Relaxed structures: In0.4375Ga0.5625As/Al0.625Ga0.375As0.8125Sb0.1875 on In0.25Al0.75As(001)

Each layer is strained to the substrate's lattice, and an alloy is one quasirandom cell.

Bulk Al0.625Ga0.375As0.8125Sb0.1875, strained in its (001) plane (10 Al, 13 As, 6 Ga and 3 Sb atoms), relaxed in r2SCAN+rVV10:
32
Lattice="8.1614 0 0 0 8.1614 0 0 0 11.4645" pbc="T T T"
Al 3.988 0.008 0.612
Al 0.11 0.103 0.716
Ga 4.074 4.054 0.696
Al 0.003 3.987 0.795
As 2.085 0.037 2.159
Sb 6.094 0.027 2.154
As 2.073 4.047 2.152
As 6.087 4.035 2.15
Ga 2.122 6.114 3.511
Al 2.065 2.049 3.613
Ga 6.027 6.022 3.579
Al 6.106 2.133 3.7
As 0.021 2.059 5.045
As 4.064 2.057 5.04
Sb 0.009 6.111 5.037
As 4.061 6.103 5.035
Ga 4.08 0.02 6.423
Ga 4.062 4.061 6.446
Al 8.16 0.103 6.535
Ga 0.014 4.002 6.541
As 2.075 0.031 7.883
As 6.084 0.032 7.884
As 2.073 4.049 7.884
As 6.087 4.051 7.882
Al 2.136 6.105 9.21
Al 6.021 6.12 9.232
Al 6.098 2.043 9.33
Al 2.063 2.057 9.312
As 0.015 2.065 10.712
As 4.067 2.052 10.718
Sb 0.011 6.105 10.721
As 4.064 6.097 10.721

A superlattice of the two layers (15 Al, 43 As, 23 Ga, 10 In and 5 Sb atoms), relaxed in r2SCAN:
96
Lattice="8.1614 0 0 0 8.1614 0 0 0 34.9233" pbc="T T T"
Ga 4.071 4.104 0.747
In 8.136 0.073 0.808
Ga 4.096 8.139 0.752
In 0.006 4.012 0.857
As 2.144 8.087 2.242
As 6.008 0.019 2.317
As 2.172 4.149 2.264
As 5.987 4.068 2.288
Ga 6.033 2.061 3.724
Ga 2.092 6.114 3.692
Ga 6.072 6.108 3.678
In 2.112 2.039 3.773
As 8.156 6.045 5.014
As 8.039 2.133 5.131
As 4.089 6.126 5.148
As 4.197 2.035 5.316
Ga 4.11 4.128 6.598
Ga 8.116 4.125 6.561
Ga 4.123 8.113 6.612
In 8.121 8.132 6.593
As 2.039 4.088 7.913
As 2.147 0.001 8.013
As 6.106 4.19 8.033
As 6.014 8.057 8.132
In 2.116 2.072 9.579
In 6.063 2.066 9.578
In 2.103 6.096 9.579
Ga 6.065 6.1 9.572
As 8.054 6.121 10.948
As 0.007 2.035 11.073
As 4.198 6.099 11.173
As 4.095 2.053 11.302
Ga 4.138 4.116 12.647
In 8.108 4.122 12.591
Ga 4.127 8.118 12.631
In 8.125 8.114 12.605
As 2.122 4.202 14.008
As 2.133 8.034 14.049
As 6.045 4.085 14.193
As 6.038 8.153 14.184
In 2.057 2.063 15.471
Ga 2.079 6.088 15.534
Ga 6.089 2.038 15.576
Ga 6.092 6.12 15.592
As 0.029 6.101 16.932
As 4.132 2.055 17.031
As 8.096 2.057 17.004
As 4.06 6.098 17.003
Al 3.994 0 18.344
Al 0.09 8.142 18.321
Ga 4.087 4.072 18.427
Al 8.155 4.1 18.403
As 2.044 0.02 19.811
As 2.042 4.066 19.807
As 6.119 4.072 19.83
Sb 6.121 8.153 19.835
Ga 2.115 6.115 21.188
Al 2.031 2.05 21.252
Al 6.134 2.134 21.339
Ga 6.025 6.02 21.292
As 0.02 2.058 22.716
As 4.063 2.057 22.66
Sb 0.014 6.112 22.727
As 4.049 6.103 22.716
Ga 4.076 0.033 24.083
Ga 4.059 4.047 24.106
Al 0 0.108 24.206
Ga 0.018 3.998 24.213
As 2.073 0.035 25.55
As 6.085 0.036 25.547
As 6.088 4.047 25.545
As 2.072 4.043 25.552
Al 2.131 6.104 26.873
Al 6.026 6.12 26.892
Al 6.105 2.043 26.994
Al 2.055 2.055 26.978
As 0.017 2.064 28.392
As 4.066 2.052 28.359
Sb 0.012 6.106 28.403
As 4.065 6.096 28.367
Al 3.991 0.012 29.71
Ga 4.075 4.048 29.799
Al 0.114 0.107 29.869
Al 0.007 3.982 29.947
As 2.118 0.044 31.283
Sb 6.069 0.042 31.274
As 2.104 4.042 31.283
As 6.061 4.019 31.271
Ga 2.17 6.12 32.633
Ga 5.986 6.021 32.67
Al 2.116 2.047 32.754
Al 6.061 2.132 32.848
Sb -0.001 6.099 34.043
As 0.028 2.067 34.065
As 4.082 6.108 34.207
As 4.063 2.052 34.292
